Relaxed structures from a DFT study of one Bi atom on free-standing monolayer GaS with one S vacancy in the upper face

They can include metastable forms and reference structures, such as a clean host or a free molecule. Learned potentials proposed many of the starting structures, and made any amorphous part.

A slab (BiGa32S31, net moment 1 μB), relaxed in r2SCAN+rVV10:
64
Lattice="14.3082 0 0 -7.1541 12.3913 0 0 0 19" pbc="T T F"
S 3.558 0.002 6.844
S 7.153 0.001 6.82
S 10.747 0.001 6.843
S -1.779 3.099 6.81
S 1.776 3.1 6.809
S 5.362 3.086 6.801
S 8.944 3.085 6.802
S -3.572 6.196 6.789
S -0.002 6.213 6.807
S 3.568 6.196 6.787
S 7.153 6.179 6.788
S -1.795 9.303 6.815
S 1.79 9.303 6.814
S 5.38 9.293 6.842
S 8.924 9.293 6.843
S 7.154 12.356 6.844
Ga 1.76 1.04 7.898
Ga 5.359 1.03 7.891
Ga 8.946 1.03 7.891
Ga 12.546 1.038 7.893
Ga 3.576 4.134 7.862
Ga 7.152 4.12 7.871
Ga 10.729 4.133 7.864
Ga -0.001 4.151 7.881
Ga -1.797 7.235 7.881
Ga 1.793 7.235 7.88
Ga 5.365 7.209 7.867
Ga 8.939 7.21 7.869
Ga -3.589 10.317 7.899
Ga -0.002 10.327 7.89
Ga 3.584 10.316 7.898
Ga 7.152 10.306 7.995
Ga 5.359 1.035 10.33
Ga 8.947 1.034 10.33
Ga 1.717 1.109 10.339
Ga 12.586 1.105 10.334
Ga 7.153 4.113 10.311
Ga -0.001 4.182 10.318
Ga 3.588 4.153 10.297
Ga 10.719 4.151 10.299
Ga -1.802 7.244 10.323
Ga 1.797 7.243 10.322
Ga 5.356 7.181 10.3
Ga 8.947 7.183 10.302
Ga -3.598 10.313 10.33
Ga -0.003 10.33 10.329
Ga 3.592 10.311 10.33
Ga 7.147 10.32 10.456
S 3.532 0.009 11.381
S 7.153 0.002 11.413
S 10.775 0.007 11.382
S 5.356 3.098 11.39
S 8.949 3.097 11.391
S -1.803 3.17 11.389
S 1.802 3.176 11.389
S -0.002 6.236 11.396
S 3.57 6.187 11.399
S 7.152 6.168 11.384
S 10.735 6.187 11.4
S 5.32 9.197 11.399
S 8.98 9.201 11.4
S -1.794 9.308 11.402
S 1.788 9.307 11.401
Bi 7.157 12.35 12.213

A slab (BiGa32S31, net moment 1 μB), relaxed in r2SCAN+rVV10:
64
Lattice="14.3082 0 0 -7.1541 12.3913 0 0 0 19" pbc="T T F"
Bi 7.164 12.357 5.945
S -5.332 9.247 8.345
S 5.321 9.247 8.346
S 3.561 0.007 8.44
S 1.768 3.095 8.441
S 5.357 3.086 8.446
S 8.953 3.083 8.448
S -3.562 6.171 8.436
S -0.005 6.2 8.438
S 3.556 6.175 8.431
S 7.152 6.166 8.425
S -1.793 9.305 8.428
S 1.784 9.305 8.429
S 7.155 0.012 8.471
S 10.75 0.003 8.453
S -1.77 3.085 8.452
S 7.159 12.321 8.505
Ga 5.353 1.028 9.537
Ga 8.956 1.027 9.543
Ga 3.568 4.121 9.521
Ga 7.156 4.108 9.516
Ga 10.74 4.117 9.529
Ga -1.79 7.24 9.511
Ga 1.78 7.24 9.509
Ga 5.353 7.206 9.482
Ga 8.949 7.208 9.485
Ga 7.148 10.112 9.505
Ga -3.598 10.313 9.502
Ga -0.005 10.324 9.52
Ga 3.589 10.309 9.51
Ga 1.836 1.069 9.59
Ga 12.481 1.057 9.602
Ga -0.001 4.149 9.553
Ga 5.375 7.239 11.924
Ga 8.922 7.247 11.927
Ga -1.805 7.274 11.949
Ga 1.789 7.272 11.949
Ga -3.651 10.356 11.943
Ga 1.352 1.029 12.017
Ga 5.27 1.03 11.98
Ga 9.041 1.025 11.985
Ga 13 0.963 12.016
Ga 3.548 4.119 11.961
Ga 7.157 4.099 11.954
Ga 10.766 4.108 11.969
Ga -0.004 4.193 12.001
Ga -0.009 10.348 11.955
Ga 3.628 10.346 11.953
Ga 7.115 10.482 11.956
S 3.361 0.035 12.966
S 7.151 0.023 13.003
S 10.944 0.024 12.969
S -1.751 3.1 13.041
S 5.346 3.097 13.031
S 8.963 3.093 13.037
S -3.586 6.21 12.996
S 3.575 6.21 12.995
S 7.151 6.181 12.991
S -0.008 6.274 13.034
S -1.83 9.348 13.007
S 1.803 9.342 13.013
S 5.385 9.284 13.014
S 8.887 9.311 12.997
S 1.762 3.133 13.055

A slab (BiGa32S31, net moment 1 μB), relaxed in r2SCAN+rVV10:
64
Lattice="14.3082 0 0 -7.1541 12.3913 0 0 0 19" pbc="T T F"
Bi 5.169 11.251 5.559
S 0.006 0.005 8.645
S 3.584 -0.001 8.824
S 10.722 0.001 8.825
S -1.786 3.105 8.819
S 1.79 3.106 8.824
S 5.369 3.101 8.849
S 8.941 3.1 8.848
S 0.001 6.204 8.821
S 7.154 6.195 8.848
S -5.359 9.294 8.819
S -1.782 9.292 8.822
S 1.784 9.292 8.818
S 5.361 9.288 8.825
S 7.155 0.007 8.86
S 3.582 6.195 8.86
S 10.729 6.195 8.858
Ga 1.743 1.008 9.831
Ga 12.572 1.006 9.823
Ga 7.156 10.387 9.824
Ga 5.356 1.035 9.919
Ga 8.951 1.038 9.924
Ga 0.001 4.142 9.895
Ga 3.573 4.122 9.919
Ga 7.156 4.133 9.927
Ga 10.738 4.121 9.916
Ga -1.781 7.234 9.909
Ga 1.783 7.235 9.909
Ga 5.373 7.234 9.924
Ga 8.937 7.24 9.916
Ga -3.567 10.323 9.895
Ga 0.002 10.32 9.909
Ga 3.568 10.322 9.893
Ga 1.57 0.907 12.286
Ga 12.749 0.9 12.281
Ga 0.001 4.125 12.331
Ga -1.783 7.233 12.348
Ga 1.785 7.233 12.349
Ga -3.582 10.332 12.331
Ga 0.001 10.322 12.349
Ga 3.584 10.331 12.329
Ga 7.153 10.594 12.282
Ga 5.325 1.035 12.356
Ga 8.983 1.037 12.36
Ga 3.558 4.095 12.356
Ga 7.156 4.133 12.369
Ga 10.753 4.094 12.354
Ga 5.389 7.263 12.36
Ga 8.921 7.268 12.354
S 3.465 0.009 13.373
S 7.154 0.003 13.409
S 10.847 0.009 13.368
S 1.739 2.998 13.373
S 12.572 2.994 13.368
S 5.357 3.094 13.439
S 8.954 3.096 13.441
S -3.578 6.196 13.403
S 0 6.185 13.423
S 3.578 6.196 13.409
S 7.158 6.209 13.441
S -1.799 9.301 13.423
S 1.8 9.301 13.423
S 5.43 9.391 13.368
S 8.878 9.392 13.368

A slab (BiGa32S31, net moment 1 μB), relaxed in r2SCAN+rVV10:
64
Lattice="14.3082 0 0 -7.1541 12.3913 0 0 0 19" pbc="T T F"
S -5.252 9.181 6.604
S -3.423 12.348 6.604
S 1.781 3.169 6.721
S 5.299 9.263 6.721
S -6.991 12.296 6.693
S 5.393 3.098 6.8
S 3.576 6.196 6.762
S 7.167 6.171 6.8
S -1.725 9.256 6.802
S 7.268 0.003 6.863
S 8.998 3.065 6.909
S 10.785 6.095 6.863
S 0.008 6.154 6.875
S 1.828 9.306 6.874
S 10.83 0.01 6.991
S 12.56 3.006 6.991
Ga 1.987 1.053 7.657
Ga 7.234 10.143 7.657
Ga 5.407 1.01 7.832
Ga 3.58 4.14 7.84
Ga 5.358 7.22 7.84
Ga 8.982 7.203 7.833
Ga -3.558 10.314 7.754
Ga 12.756 0.896 7.915
Ga 7.172 4.119 7.899
Ga -1.773 7.209 7.918
Ga 1.813 7.214 7.894
Ga 0.024 10.321 7.918
Ga 9.002 1.032 8.033
Ga 0.036 4.099 7.985
Ga 10.761 4.079 8.033
Ga 3.621 10.31 7.985
Ga 1.936 1.212 10.068
Ga 7.072 10.108 10.068
Ga -3.64 10.362 10.208
Ga 5.305 1.03 10.272
Ga 7.137 4.139 10.332
Ga 3.567 4.18 10.285
Ga 1.774 7.236 10.326
Ga 5.317 7.211 10.285
Ga -1.82 7.251 10.348
Ga 8.914 7.281 10.272
Ga -0.036 10.341 10.348
Bi 13.773 0.309 10.382
Ga -0.034 4.125 10.445
Ga 3.564 10.358 10.444
Ga 8.889 1.043 10.472
Ga 10.694 4.17 10.472
S 3.48 0.019 11.308
S 5.329 3.101 11.35
S 7.133 6.225 11.35
S 8.877 9.367 11.307
S 7.026 0.014 11.417
S 1.835 3.115 11.393
S -0.009 6.245 11.418
S 3.56 6.205 11.404
S 10.654 6.298 11.417
S 5.374 9.243 11.392
S -1.873 9.342 11.357
S 1.741 9.276 11.418
S 8.883 3.132 11.497
S -1.859 3.449 11.77
S 3.237 12.275 11.77
Ga 12.292 1.163 12.396

A slab (BiGa32S31, net moment 1 μB), relaxed in r2SCAN+rVV10:
64
Lattice="14.3082 0 0 -7.1541 12.3913 0 0 0 19" pbc="T T F"
S 13.036 0.715 5.847
Bi -6.446 11.991 7.061
Ga 12.319 1.149 7.812
S 1.839 3.197 8.432
S 5.309 9.2 8.432
S 5.397 3.082 8.518
S 8.945 3.096 8.532
S -1.797 3.265 8.471
S -3.551 6.164 8.546
S 0.026 6.206 8.498
S 3.611 6.177 8.52
S 7.184 6.173 8.518
S -5.273 9.2 8.54
S -1.735 9.262 8.494
S 1.794 9.267 8.495
S 3.429 12.316 8.479
S -3.459 12.355 8.539
S 0.036 12.383 8.545
Ga 1.661 1.011 9.218
Ga 7.117 10.446 9.209
Ga 5.418 1.032 9.625
Ga 8.922 1.066 9.647
Ga 3.615 4.121 9.59
Ga 7.151 4.13 9.616
Ga 10.693 4.126 9.647
Ga 0.09 4.155 9.576
Ga -1.755 7.217 9.598
Ga 1.815 7.215 9.58
Ga 5.395 7.2 9.59
Ga 8.971 7.176 9.626
Ga 3.602 10.233 9.574
Ga -3.5 10.28 9.591
Ga 0.027 10.302 9.597
Ga 1.603 0.853 11.723
Ga 7.224 10.559 11.72
Ga 12.829 0.868 11.924
Ga 5.359 1.029 12.048
Ga 0.009 4.107 12
Ga 3.576 4.075 12.021
Ga -1.757 7.216 12.041
Ga 1.815 7.216 12.02
Ga 8.944 7.229 12.048
Ga 5.414 7.253 12.022
Ga -3.527 10.297 12.006
Ga 0.028 10.306 12.041
Ga 3.606 10.329 11.998
Ga 8.97 1.04 12.073
Ga 7.153 4.129 12.065
Ga 10.739 4.102 12.074
S 1.745 2.915 12.943
S 5.504 9.419 12.944
S 3.47 0.003 12.964
S 10.838 0.011 13.002
S 12.562 3.012 13.016
S 8.89 9.378 12.966
S 5.361 3.085 13.136
S -3.554 6.194 13.118
S 0.036 6.161 13.095
S 3.604 6.18 13.077
S 7.163 6.202 13.137
S -1.757 9.276 13.129
S 1.84 9.284 13.097
S 0.011 12.372 13.117
S 8.944 3.096 13.153

A slab (BiGa32S31, net moment 1 μB), relaxed in r2SCAN+rVV10:
64
Lattice="14.3082 0 0 -7.1541 12.3913 0 0 0 19" pbc="T T F"
S 13.105 0.687 6.316
Bi -6.247 11.872 6.546
S 1.78 3.04 7.982
S 8.909 3.116 8.044
S -1.871 3.29 8.023
S 0.03 6.203 7.981
S 3.603 6.182 8.046
S -1.719 9.252 8.022
S 1.796 9.263 7.981
S 5.412 9.332 7.986
S -0.017 12.384 8.049
S 3.364 12.364 8.019
S 5.377 3.078 8.051
S -3.578 6.21 8.05
S 7.177 6.196 8.052
S -5.252 9.195 8.085
S -3.436 12.34 8.086
Ga 12.534 1.019 8.514
Ga 1.724 0.862 8.907
Ga 7.272 10.472 8.904
Ga 0.019 4.149 9.046
Ga 3.569 10.301 9.046
Ga 8.863 1.067 9.148
Ga 3.562 4.087 9.087
Ga 7.141 4.138 9.138
Ga 10.66 4.179 9.149
Ga -1.75 7.196 9.107
Ga 1.797 7.223 9.086
Ga 5.398 7.264 9.089
Ga -3.464 10.259 9.135
Ga 0.046 10.309 9.105
Ga 5.428 1.042 9.176
Ga 8.966 7.168 9.176
Ga 12.833 0.851 11.122
Ga 1.548 0.852 11.39
Ga 7.191 10.616 11.389
Ga 0.029 4.122 11.461
Ga 3.567 4.07 11.524
Ga 1.8 7.222 11.527
Ga 5.414 7.265 11.526
Ga 3.598 10.304 11.461
Ga 5.361 1.03 11.599
Ga 8.955 1.058 11.56
Ga 7.156 4.128 11.589
Ga 10.716 4.104 11.561
Ga -1.757 7.203 11.556
Ga 8.943 7.23 11.599
Ga -3.529 10.297 11.551
Ga 0.036 10.311 11.554
S 10.924 0.038 12.344
S 12.584 2.91 12.344
S 1.738 2.943 12.49
S -5.422 9.393 12.527
S 5.473 9.414 12.491
S -3.695 12.389 12.525
S 0.031 6.15 12.613
S 3.6 6.182 12.566
S -1.75 9.271 12.642
S 1.842 9.29 12.613
S 5.352 3.094 12.659
S 8.948 3.093 12.684
S -3.545 6.185 12.653
S 7.151 6.207 12.66
S 0.023 12.368 12.653

A slab (BiGa32S31, net moment 1 μB), relaxed in r2SCAN+rVV10:
64
Lattice="14.3082 0 0 -7.1541 12.3913 0 0 0 19" pbc="T T F"
S 5.554 11.452 5.849
Bi 0.143 0.084 7.065
S 10.736 0.026 8.521
S -1.768 3.149 8.521
S 8.957 3.116 8.542
S -3.552 6.212 8.534
S 0.036 6.221 8.513
S 7.176 6.202 8.542
S -5.312 9.289 8.521
S -1.749 9.313 8.513
S 1.806 9.305 8.501
S 5.389 9.286 8.523
S 3.569 0.029 8.561
S 7.182 0.025 8.564
S 1.808 3.077 8.56
S 5.39 3.113 8.554
S 3.611 6.209 8.564
Ga 12.75 0.936 9.318
Ga 7.184 10.576 9.319
Ga 5.4 1.056 9.633
Ga 8.994 1.062 9.633
Ga 7.182 4.148 9.63
Ga 10.748 4.144 9.606
Ga 0.012 4.169 9.598
Ga 3.612 4.15 9.633
Ga -1.756 7.248 9.592
Ga 8.961 7.239 9.606
Ga 1.811 7.258 9.605
Ga 5.415 7.26 9.634
Ga -3.538 10.319 9.599
Ga 0.036 10.333 9.605
Ga 3.599 10.341 9.554
Ga 1.927 1.114 9.791
Ga 12.694 1.008 11.837
Ga 7.219 10.494 11.838
Ga 10.745 4.13 12.039
Ga 0.025 4.156 12.029
Ga -1.755 7.249 12.036
Ga 8.949 7.244 12.04
Ga 1.815 7.256 12.046
Ga -3.544 10.337 12.029
Ga 0.036 10.337 12.046
Ga 3.617 10.351 11.985
Ga 5.324 1.041 12.073
Ga 8.99 1.062 12.062
Ga 3.562 4.092 12.073
Ga 7.167 4.14 12.074
Ga 5.413 7.257 12.063
Ga 1.345 0.777 12.185
S 10.894 0.038 13.018
S -1.74 3.031 13.028
S -5.4 9.371 13.029
S 5.478 9.419 13.018
S 3.461 0.006 13.064
S 7.17 0.014 13.114
S 1.734 2.995 13.064
S 5.367 3.101 13.149
S -3.549 6.214 13.106
S 0.027 6.212 13.121
S 3.596 6.204 13.114
S -1.762 9.311 13.121
S 1.846 9.328 13.116
S 8.968 3.116 13.15
S 7.182 6.212 13.151

A slab (BiGa32S31, net moment 1 μB), relaxed in r2SCAN+rVV10:
64
Lattice="14.3082 0 0 -7.1541 12.3913 0 0 0 19" pbc="T T F"
Bi 13.23 0.618 6.242
S -6.222 11.854 7.225
S 1.731 3.075 7.979
S -0.009 6.208 8.028
S 1.774 9.294 8.029
S 5.357 9.356 7.98
S 7.135 0.019 8.104
S 10.505 0.043 8.125
S 5.35 3.099 8.088
S 8.869 3.14 8.135
S 12.371 3.27 8.124
S 3.565 6.203 8.067
S 7.145 6.209 8.088
S 10.706 6.202 8.104
S -5.249 9.139 8.094
S -1.729 9.259 8.054
S -3.385 12.367 8.094
Ga 12.525 1.028 8.804
Ga 1.792 0.91 8.867
Ga 7.263 10.386 8.867
Ga 3.528 4.105 9.102
Ga -0.03 4.153 9.094
Ga 1.765 7.242 9.117
Ga 5.363 7.284 9.102
Ga -3.494 10.278 9.129
Ga 3.542 10.34 9.095
Ga 5.421 1.062 9.223
Ga 8.819 1.094 9.241
Ga 7.087 4.169 9.197
Ga 10.617 4.205 9.24
Ga -1.786 7.21 9.153
Ga 8.945 7.165 9.223
Ga 0.016 10.333 9.153
Ga 12.7 0.928 11.33
Ga 1.494 0.82 11.359
Ga 7.191 10.688 11.36
Ga -0.02 4.127 11.514
Ga 3.52 4.08 11.542
Ga 5.381 7.303 11.543
Ga -3.553 10.312 11.548
Ga 3.569 10.344 11.515
Ga 5.335 1.056 11.639
Ga 7.098 4.163 11.646
Ga -1.794 7.219 11.601
Ga 1.767 7.24 11.556
Ga 8.907 7.243 11.639
Ga 0.005 10.334 11.601
Ga 8.901 1.083 11.656
Ga 10.667 4.14 11.655
S 3.422 0.013 12.516
S 10.838 0.044 12.505
S 1.695 2.919 12.482
S 12.535 2.982 12.505
S 8.854 9.421 12.517
S 5.473 9.463 12.482
S 0.004 6.166 12.647
S 3.568 6.201 12.58
S 1.816 9.304 12.647
S 5.295 3.119 12.703
S -3.583 6.223 12.724
S 7.1 6.246 12.703
S -1.785 9.291 12.673
S -0.028 12.382 12.724
S 8.886 3.13 12.758

A slab (BiGa32S31, net moment 1 μB), relaxed in r2SCAN+rVV10:
64
Lattice="14.3082 0 0 -7.1541 12.3913 0 0 0 19" pbc="T T F"
S -6.965 12.283 6.443
S -5.3 9.237 6.772
S -3.497 12.362 6.774
S 7.156 0.015 6.908
S 10.641 0.017 6.918
S 1.727 3.11 6.898
S 5.315 3.128 6.893
S 12.46 3.16 6.922
S -0.01 6.184 6.925
S 3.558 6.206 6.944
S 7.102 6.224 6.893
S 10.719 6.184 6.909
S -1.736 9.262 6.855
S 1.791 9.304 6.924
S 5.323 9.339 6.896
S 8.89 3.127 6.967
Ga 1.774 0.924 7.742
Ga 7.24 10.392 7.739
Ga 5.344 1.044 7.93
Ga 8.921 7.24 7.93
Ga -3.541 10.304 7.873
Ga 8.883 1.064 8.042
Ga -0.033 4.146 8.021
Ga 3.514 4.119 7.985
Ga 7.076 4.175 7.992
Ga 10.674 4.163 8.043
Ga -1.8 7.227 7.981
Ga 1.768 7.238 7.998
Ga 5.342 7.288 7.984
Ga -0.006 10.335 7.98
Ga 3.545 10.345 8.019
Bi 12.568 0.998 8.344
Ga 1.593 0.681 10.199
Ga 7.358 10.668 10.196
Ga -3.525 10.296 10.319
Ga 5.291 1.053 10.357
Ga 3.464 4.073 10.429
Ga 7.034 4.199 10.431
Ga -1.807 7.221 10.422
Ga 1.763 7.242 10.425
Ga 8.886 7.284 10.357
Ga 5.357 7.354 10.428
Ga -0.003 10.344 10.421
Ga 8.833 1.09 10.478
Ga -0.11 4.086 10.474
Ga 10.626 4.197 10.48
Ga 3.561 10.442 10.472
Ga 12.483 1.055 11.333
S 1.619 2.823 11.367
S -5.373 9.363 11.351
S 5.518 9.576 11.367
S -3.638 12.362 11.351
S 7.031 0.021 11.486
S 5.268 3.096 11.493
S 8.815 3.171 11.517
S -0.007 6.183 11.494
S 3.552 6.209 11.474
S 7.106 6.28 11.493
S 10.649 6.292 11.486
S -1.779 9.288 11.476
S 1.796 9.305 11.493
S -1.939 3.362 11.724
S 3.274 12.389 11.721
Ga -7.033 12.323 12.557

A slab (BiGa32S31, net moment 1 μB), relaxed in r2SCAN+rVV10:
64
Lattice="14.3082 0 0 -7.1541 12.3913 0 0 0 19" pbc="T T F"
Bi 12.312 0.433 5.869
S -6.924 12.211 6.93
S 3.58 0.008 7.407
S 7.163 0.014 7.43
S 1.754 3.12 7.386
S 5.345 3.111 7.435
S 8.915 3.133 7.414
S -3.572 6.214 7.416
S -0.002 6.231 7.392
S 7.144 6.213 7.445
S -5.34 9.263 7.412
S -1.756 9.303 7.438
S 1.796 9.312 7.415
S 5.342 9.304 7.409
S 3.57 6.203 7.49
S 12.503 3.029 7.763
S 10.853 0.071 7.961
Ga 1.697 1.032 8.419
Ga 7.163 10.376 8.422
Ga 5.342 1.039 8.5
Ga 3.536 4.108 8.515
Ga 0.025 4.204 8.516
Ga 7.119 4.156 8.519
Ga 10.679 4.186 8.54
Ga -1.783 7.232 8.509
Ga 1.758 7.25 8.519
Ga 8.955 7.232 8.514
Ga 5.371 7.252 8.531
Ga -3.565 10.33 8.487
Ga 0.022 10.339 8.525
Ga 8.825 1.145 8.574
Ga 3.571 10.205 8.598
Ga 12.865 1.187 9.646
Ga 1.44 0.682 10.894
Ga 5.313 1.029 10.938
Ga 0.027 4.15 10.942
Ga 8.931 7.275 10.95
Ga -3.545 10.318 10.921
Ga 7.296 10.757 10.887
Ga 8.896 1.089 11.01
Ga 3.496 4.049 10.955
Ga 7.101 4.159 10.969
Ga 10.628 4.192 10.963
Ga -1.778 7.212 10.96
Ga 1.767 7.245 10.968
Ga 5.396 7.33 10.971
Ga 0.033 10.333 10.972
Ga 3.595 10.323 11.017
S 12.479 3.011 11.698
S 10.779 0.065 11.822
S 1.68 2.885 11.938
S -5.385 9.368 11.942
S -3.656 12.387 11.932
S 7.112 0.01 12.038
S 5.318 3.092 12.024
S 3.574 6.192 11.973
S 7.142 6.235 12.031
S -1.764 9.288 12.009
S 5.515 9.48 11.965
S 8.881 3.144 12.085
S -3.591 6.241 12.055
S 0.005 6.187 12.064
S 1.8 9.289 12.08
Ga 12.881 0.833 13.131

A slab (BiGa32S31, net moment 1 μB), relaxed in r2SCAN+rVV10:
64
Lattice="14.3082 0 0 -7.1541 12.3913 0 0 0 19" pbc="T T F"
Bi 12.09 1.276 5.519
S -7.127 12.374 8.683
S -1.757 3.091 8.869
S 1.813 3.087 8.864
S 5.395 3.082 8.887
S 8.971 3.081 8.883
S -3.552 6.177 8.899
S 0.028 6.186 8.865
S 3.607 6.177 8.901
S 7.182 6.176 8.886
S -5.333 9.275 8.863
S -1.755 9.273 8.865
S 1.81 9.272 8.865
S 5.386 9.276 8.863
S -3.546 12.37 8.863
S 0.028 12.377 8.899
S 3.598 12.366 8.869
Ga 1.765 0.986 9.866
Ga 12.599 0.986 9.866
Ga 0.031 4.127 9.944
Ga -3.541 10.304 9.937
Ga 3.595 10.299 9.944
Ga 7.181 10.367 9.868
Ga 5.382 1.016 9.957
Ga 8.979 1.018 9.96
Ga 3.599 4.102 9.957
Ga 7.184 4.112 9.963
Ga 10.762 4.105 9.96
Ga -1.754 7.215 9.952
Ga 1.809 7.215 9.954
Ga 5.4 7.222 9.957
Ga 8.964 7.222 9.957
Ga 0.028 10.301 9.952
Ga 1.59 0.886 12.325
Ga 12.777 0.882 12.323
Ga 7.18 10.574 12.326
Ga 5.351 1.016 12.394
Ga 9.012 1.018 12.397
Ga 0.031 4.108 12.378
Ga 3.584 4.075 12.395
Ga 7.184 4.113 12.405
Ga 10.778 4.076 12.397
Ga -1.756 7.214 12.392
Ga 1.811 7.214 12.394
Ga 5.416 7.249 12.395
Ga 8.948 7.249 12.394
Ga -3.556 10.313 12.372
Ga 0.028 10.303 12.392
Ga 3.611 10.309 12.378
S -1.71 2.976 13.409
S 1.768 2.976 13.415
S -3.552 6.178 13.447
S 3.608 6.177 13.446
S -5.403 9.373 13.41
S 5.46 9.371 13.414
S -3.664 12.382 13.41
S 0.027 12.377 13.447
S 3.72 12.382 13.409
S 5.385 3.075 13.475
S 8.98 3.076 13.481
S 0.027 6.168 13.47
S 7.182 6.189 13.475
S -1.772 9.283 13.466
S 1.825 9.282 13.47

A slab (BiGa32S31, net moment 1 μB), relaxed in r2SCAN+rVV10:
64
Lattice="14.3082 0 0 -7.1541 12.3913 0 0 0 19" pbc="T T F"
S 7.151 0 6.808
S 1.776 3.095 6.826
S 5.354 3.093 6.806
S 8.933 3.096 6.793
S 12.52 3.094 6.825
S -3.57 6.201 6.782
S 0.006 6.204 6.812
S 3.574 6.195 6.809
S 7.146 6.191 6.793
S -1.779 9.296 6.811
S 1.801 9.302 6.815
S 8.939 9.298 6.824
S -3.587 12.384 6.825
S 7.123 12.376 6.846
S 10.747 0.015 6.855
S 5.385 9.302 6.856
Ga 1.759 1.016 7.864
Ga 5.363 1.031 7.881
Ga 8.936 1.04 7.885
Ga -0.012 4.144 7.89
Ga 3.573 4.131 7.881
Ga 7.148 4.129 7.872
Ga 10.719 4.139 7.861
Ga -1.79 7.228 7.88
Ga 1.794 7.237 7.888
Ga 5.368 7.221 7.886
Ga 8.943 7.216 7.86
Ga -3.572 10.311 7.889
Ga 0.009 10.329 7.888
Ga 3.584 10.332 7.904
Ga 12.523 1.052 7.967
Ga 7.172 10.322 7.965
Ga 1.783 1.028 10.302
Ga 5.372 1.033 10.319
Ga 8.925 1.047 10.321
Ga 3.579 4.137 10.32
Ga 7.144 4.127 10.312
Ga -0.018 4.16 10.325
Ga 10.702 4.164 10.293
Ga -1.79 7.229 10.323
Ga 1.799 7.243 10.328
Ga 5.368 7.21 10.321
Ga 8.957 7.189 10.293
Ga -3.56 10.298 10.324
Ga 0.017 10.33 10.327
Ga 3.593 10.338 10.334
Ga 12.574 1.103 10.42
Ga 7.243 10.341 10.417
S 7.146 0.002 11.41
S 10.708 0.018 11.391
S 1.776 3.098 11.384
S 5.356 3.093 11.395
S 8.932 3.11 11.388
S -1.838 3.209 11.399
S -3.577 6.197 11.397
S 0.01 6.218 11.4
S 3.573 6.19 11.41
S 7.158 6.184 11.388
S -5.295 9.198 11.399
S -1.765 9.293 11.4
S 1.804 9.304 11.406
S 5.37 9.269 11.39
S -3.582 12.382 11.384
Bi 7.106 12.366 12.218

A slab (BiGa32S31, net moment 1 μB), relaxed in r2SCAN+rVV10:
64
Lattice="14.3082 0 0 -7.1541 12.3913 0 0 0 19" pbc="T T F"
S 5.235 9.175 6.606
S 3.408 12.34 6.606
S -1.797 3.162 6.723
S -5.315 9.256 6.723
S 6.976 12.29 6.694
S 8.899 3.09 6.798
S 7.124 6.164 6.798
S 10.716 6.188 6.761
S 1.709 9.249 6.801
S 5.294 3.058 6.909
S -0.025 6.147 6.874
S 3.507 6.087 6.863
S -1.844 9.298 6.874
S -0.13 12.387 6.863
S 3.463 0.002 6.986
S 1.732 3 6.986
Ga 12.305 1.046 7.658
Ga 7.057 10.135 7.659
Ga 8.885 1.003 7.833
Ga 10.711 4.133 7.839
Ga 5.31 7.195 7.833
Ga 8.934 7.212 7.839
Ga 3.541 10.306 7.757
Ga 1.54 0.891 7.913
Ga 7.12 4.112 7.897
Ga -1.83 7.206 7.894
Ga 1.756 7.203 7.917
Ga -0.04 10.313 7.917
Ga 5.289 1.023 8.032
Ga -0.05 4.092 7.984
Ga 3.53 4.071 8.031
Ga -3.636 10.304 7.984
Ga 12.354 1.202 10.068
Ga 7.217 10.1 10.069
Ga 3.622 10.354 10.21
Ga 8.987 1.023 10.272
Ga 7.154 4.132 10.33
Ga 10.723 4.173 10.284
Ga -1.791 7.228 10.325
Ga 1.804 7.244 10.347
Ga 8.975 7.202 10.284
Ga 5.378 7.273 10.272
Ga 0.02 10.333 10.347
Bi 0.517 0.3 10.378
Ga 0.017 4.118 10.443
Ga -3.581 10.35 10.443
Ga 5.4 1.036 10.471
Ga 3.595 4.161 10.471
S 10.81 0.011 11.31
S 8.962 3.093 11.349
S 7.158 6.217 11.349
S 5.413 9.358 11.31
S 7.264 0.007 11.415
S 12.455 3.108 11.389
S -3.577 6.197 11.404
S -0.008 6.237 11.417
S 3.637 6.29 11.415
S 8.917 9.234 11.39
S -1.757 9.268 11.417
S 1.856 9.334 11.358
S 5.408 3.124 11.495
S 1.84 3.441 11.769
S -3.255 12.267 11.769
Ga 1.995 1.153 12.394

A slab (BiGa32S31, net moment 1 μB), relaxed in r2SCAN+rVV10:
64
Lattice="14.3082 0 0 -7.1541 12.3913 0 0 0 19" pbc="T T F"
S -5.271 9.19 6.275
S 5.3 9.23 6.341
S -7.053 12.29 6.335
S 3.558 6.165 6.432
S -3.485 12.359 6.357
S 1.759 3.132 6.465
S 5.381 3.087 6.472
S 8.992 3.079 6.532
S -0.007 6.143 6.537
S 10.772 6.105 6.531
S 7.165 6.159 6.45
S -1.752 9.258 6.466
S 1.791 9.279 6.473
S 0.066 12.386 6.488
S 3.645 12.378 6.602
S 12.547 3.01 6.65
Ga 7.203 10.14 7.327
Ga 1.869 1.006 7.364
Ga -3.58 10.293 7.448
Ga 5.4 1.012 7.522
Ga 3.581 4.122 7.531
Ga 1.796 7.211 7.545
Ga 5.353 7.201 7.483
Ga 8.965 7.208 7.497
Ga 12.698 0.89 7.562
Ga 8.972 1.032 7.624
Ga 7.175 4.112 7.554
Ga -1.782 7.21 7.584
Ga 0.016 10.315 7.554
Ga 3.596 10.266 7.568
Ga 0.003 4.107 7.68
Ga 10.747 4.081 7.694
Ga 7.032 10.213 9.734
Ga 1.886 1.194 9.814
Ga 5.33 7.197 9.926
Ga 8.899 7.306 9.936
Ga -3.65 10.357 9.895
Ga 5.35 1.039 9.964
Ga 7.164 4.13 9.991
Ga 3.58 4.166 9.97
Ga -1.819 7.262 10.017
Ga 1.778 7.252 9.98
Ga -0.024 10.343 9.99
Ga 3.559 10.304 10.014
Bi 13.556 0.412 10.112
Ga 8.946 1.048 10.053
Ga -0.049 4.162 10.135
Ga 10.726 4.17 10.138
S 3.495 0.026 10.989
S 5.354 3.104 11.037
S 7.137 6.216 11.008
S 5.359 9.23 11.011
S -1.863 9.357 11.022
S 8.838 9.401 10.968
S 7.108 0.01 11.074
S 1.826 3.122 11.081
S 8.911 3.106 11.138
S 3.563 6.205 11.054
S 0.005 6.284 11.091
S 10.647 6.315 11.07
S 1.755 9.297 11.07
S 3.525 12.353 11.096
S -1.831 3.456 11.41
Ga 12.424 1.263 12.725
